Computed properties of CaAu5Zn (I-4m2)

This crystal was derived from SrAu5Zn (I-4m2; itself a constructed crystal) by replacing Sr by Ca.

Structure relaxed by PBEsol in a DFT program. Relaxed separately: the hybrid HSE06 and the hybrid HSE12s+SOC.

Computing times, on virtual CPUs of a shared AMD EPYC server
Method | k-points | One run
PBEsol | 8×8×8 | 66 s on 1 CPU
r2SCAN | 8×8×8 | 85 s on 1 CPU
HSE06 | 7×7×7 | 51 s on 8 CPUs
HSE12s+SOC | 7×7×7 | 4.6 min on 16 CPUs
One run is the wall time to compute the 7-atom cell from scratch, at fixed geometry with those k-points, plus any analysis of its bands, orbitals and charges, which differs between methods.

PBEsol: This metal's shear constants change too much with the k-mesh or smearing to give. The resistivity is only the part that phonons cause in a perfect, ordered crystal, by the Boltzmann equation with harmonic phonons and no thermal expansion. In tests, half of 74 compounds measured 1.1 to 2 times r2SCAN's value, or 1.2 to 2.1 times PBEsol's, in part from their defects. A quarter measured more, carbides often several times as much, and a few about a third less than was computed. Spin-orbit coupling is left out, and can matter with Au: in tests with Ta, W, Re, Ir and Pt, leaving it out put the resistivity 4 to 36% low. The mean over directions is the inverse of the mean conductivity, and is near a polycrystal's value. HSE06 tends to make a metal's bands too wide and its moments too large, so a GGA is often nearer to measurement. HSE12s+SOC tends to make a metal's bands too wide and its moments too large, so a GGA is often nearer to measurement. HSE12s is a refit of the screened hybrid HSE06, with more exact exchange of half the range.

data_CaAu5Zn
_symmetry_space_group_name_H-M 'I-4m2'
_symmetry_Int_Tables_number 119
_cell_length_a 7.014
_cell_length_b 7.014
_cell_length_c 5.244
_cell_angle_alpha 90
_cell_angle_beta 90
_cell_angle_gamma 90
loop_
_atom_site_label
_atom_site_fract_x
_atom_site_fract_y
_atom_site_fract_z
Zn1 0 0.5 0.25
Ca1 0 0 0
Au1 0.5 0 0.25
Au2 0.3024 0.3024 0

At 0 K, PBEsol finds no imaginary vibration in a supercell of 56 atoms.

Property | PBEsol | HSE06 | HSE12s+SOC
Formation energy (eV/atom) | −0.419 | −0.422 | n/a
Volume per atom (Å³) | 18.43 | 19.16 | 19.00
Resistivity from phonons at 300 K (mean over directions), in μΩ cm | 17.9 | n/a | n/a
Bulk modulus (GPa) | 121 | n/a | n/a

It has no band gap in PBEsol. It has none in HSE06 or HSE12s+SOC either.